Relaxed surfaces of Zr5MnSb2 (I4/mcm)

Miller indices refer to the conventional cell with roughly a = 11.1 Å, c = 5.5 Å. A slab's termination, or an adsorbate's site, needn't be the most stable one. Unless it was free, the lattice is the bulk crystal's, which may come from another functional.

A (100) slab (4 Mn, 8 Sb and 20 Zr atoms, net moment 5.3 μB), relaxed in r2SCAN:
32
Lattice="5.5236 0 0 0 11.1701 0 0 0 25.3281" pbc="T T F"
Zr 0.005 4.807 7.816
Zr 2.757 6.363 7.816
Sb 0.007 1.967 8.029
Sb 2.755 9.203 8.029
Zr 2.771 3.224 8.968
Zr 5.514 7.947 8.968
Zr 1.381 0 9.743
Zr 4.143 0 9.737
Mn 1.381 5.585 9.99
Mn 4.143 5.585 10.01
Zr 0.006 3.271 10.794
Zr 2.756 7.9 10.794
Sb 2.772 1.796 11.605
Sb 5.513 9.374 11.605
Zr 2.761 4.718 12.298
Zr 0 6.452 12.298
Zr 0 0.867 13.03
Zr 2.761 10.303 13.03
Sb 5.513 3.789 13.723
Sb 2.772 7.381 13.723
Zr 2.756 2.314 14.534
Zr 0.006 8.856 14.534
Mn 1.381 0 15.338
Mn 4.143 0 15.318
Zr 1.381 5.585 15.586
Zr 4.143 5.585 15.591
Zr 5.514 2.361 16.36
Zr 2.771 8.809 16.36
Sb 2.755 3.618 17.299
Sb 0.007 7.552 17.299
Zr 2.757 0.778 17.512
Zr 0.005 10.392 17.512

A (100) slab with F added as an adsorbate (1 F, 8 Mn, 16 Sb and 40 Zr atoms, net moment 9.7 μB), relaxed in r2SCAN with the first 32 atoms held:
65
Lattice="11.0471 0 0 0 11.1701 0 0 0 25.3281" pbc="T T F"
Zr 0.005 4.807 6.566
Zr 5.529 4.807 6.566
Zr 2.757 6.363 6.566
Zr 8.28 6.363 6.566
Sb 0.007 1.967 6.779
Sb 5.531 1.967 6.779
Sb 2.755 9.203 6.779
Sb 8.278 9.203 6.779
Zr 2.771 3.224 7.718
Zr 8.295 3.224 7.718
Zr 5.514 7.947 7.718
Zr 11.038 7.947 7.718
Zr 1.381 0 8.493
Zr 4.143 0 8.487
Zr 6.904 0 8.493
Zr 9.666 0 8.487
Mn 1.381 5.585 8.74
Mn 6.904 5.585 8.74
Mn 4.143 5.585 8.76
Mn 9.666 5.585 8.76
Zr 0.006 3.271 9.544
Zr 5.529 3.271 9.544
Zr 2.756 7.9 9.544
Zr 8.28 7.9 9.544
Sb 2.772 1.796 10.355
Sb 8.296 1.796 10.355
Sb 5.513 9.374 10.355
Sb 11.037 9.374 10.355
Zr 2.761 4.718 11.048
Zr 8.285 4.718 11.048
Zr 0 6.452 11.048
Zr 5.524 6.452 11.048
Zr 5.526 0.863 11.793
Zr 11.039 0.865 11.795
Zr 2.759 10.308 11.796
Zr 8.292 10.305 11.795
Sb 5.51 3.789 12.473
Sb 11.034 3.801 12.464
Sb 2.773 7.382 12.473
Sb 8.298 7.369 12.464
Zr 2.752 2.311 13.282
Zr 8.27 2.316 13.282
Zr 0.011 8.851 13.281
Zr 5.528 8.856 13.281
Mn 4.144 0 14.081
Mn 6.925 0.007 14.111
Mn 1.356 11.162 14.114
Mn 9.665 11.169 14.133
Zr 1.382 5.589 14.333
Zr 4.143 5.586 14.345
Zr 6.903 5.583 14.333
Zr 9.667 5.586 14.356
Zr 0.008 2.376 15.06
Zr 5.507 2.359 15.104
Zr 2.777 8.81 15.104
Zr 8.273 8.792 15.061
Sb 2.745 3.611 16.048
Sb 5.539 7.56 16.046
Sb 8.267 3.606 16.051
Sb 0.017 7.566 16.053
Zr 2.753 0.769 16.263
Zr 5.542 10.404 16.265
Zr 8.299 0.787 16.396
Zr 11.03 10.382 16.395
F 9.667 0.003 17.826

A (100) slab (8 Mn, 16 Sb and 40 Zr atoms, net moment 10.4 μB), relaxed in r2SCAN with the first 32 atoms held:
64
Lattice="11.0471 0 0 0 11.1701 0 0 0 25.3281" pbc="T T F"
Zr 0.005 4.807 6.566
Zr 5.529 4.807 6.566
Zr 2.757 6.363 6.566
Zr 8.28 6.363 6.566
Sb 0.007 1.967 6.779
Sb 5.531 1.967 6.779
Sb 2.755 9.203 6.779
Sb 8.278 9.203 6.779
Zr 2.771 3.224 7.718
Zr 8.295 3.224 7.718
Zr 5.514 7.947 7.718
Zr 11.038 7.947 7.718
Zr 1.381 0 8.493
Zr 4.143 0 8.487
Zr 6.904 0 8.493
Zr 9.666 0 8.487
Mn 1.381 5.585 8.74
Mn 6.904 5.585 8.74
Mn 4.143 5.585 8.76
Mn 9.666 5.585 8.76
Zr 0.006 3.271 9.544
Zr 5.529 3.271 9.544
Zr 2.756 7.9 9.544
Zr 8.28 7.9 9.544
Sb 2.772 1.796 10.355
Sb 8.296 1.796 10.355
Sb 5.513 9.374 10.355
Sb 11.037 9.374 10.355
Zr 2.761 4.718 11.048
Zr 8.285 4.718 11.048
Zr 0 6.452 11.048
Zr 5.524 6.452 11.048
Zr -0.001 0.865 11.781
Zr 5.524 0.865 11.781
Zr 2.761 10.306 11.781
Zr 8.286 10.305 11.781
Sb 5.513 3.788 12.474
Sb 11.036 3.788 12.474
Sb 2.772 7.382 12.475
Sb 8.296 7.382 12.475
Zr 2.755 2.314 13.284
Zr 8.278 2.315 13.282
Zr 0.006 8.855 13.282
Zr 5.53 8.857 13.284
Mn 1.38 0 14.089
Mn 4.142 0 14.07
Mn 6.905 0 14.089
Mn 9.666 0 14.069
Zr 1.381 5.585 14.335
Zr 4.142 5.585 14.343
Zr 6.904 5.585 14.335
Zr 9.666 5.585 14.344
Zr 5.513 2.357 15.111
Zr 11.037 2.358 15.112
Zr 2.772 8.813 15.111
Zr 8.295 8.812 15.112
Sb 2.754 3.617 16.048
Sb 8.277 3.617 16.047
Sb 0.008 7.553 16.047
Sb 5.531 7.554 16.047
Zr 2.757 0.775 16.263
Zr 8.281 0.776 16.265
Zr 0.003 10.393 16.265
Zr 5.529 10.395 16.264
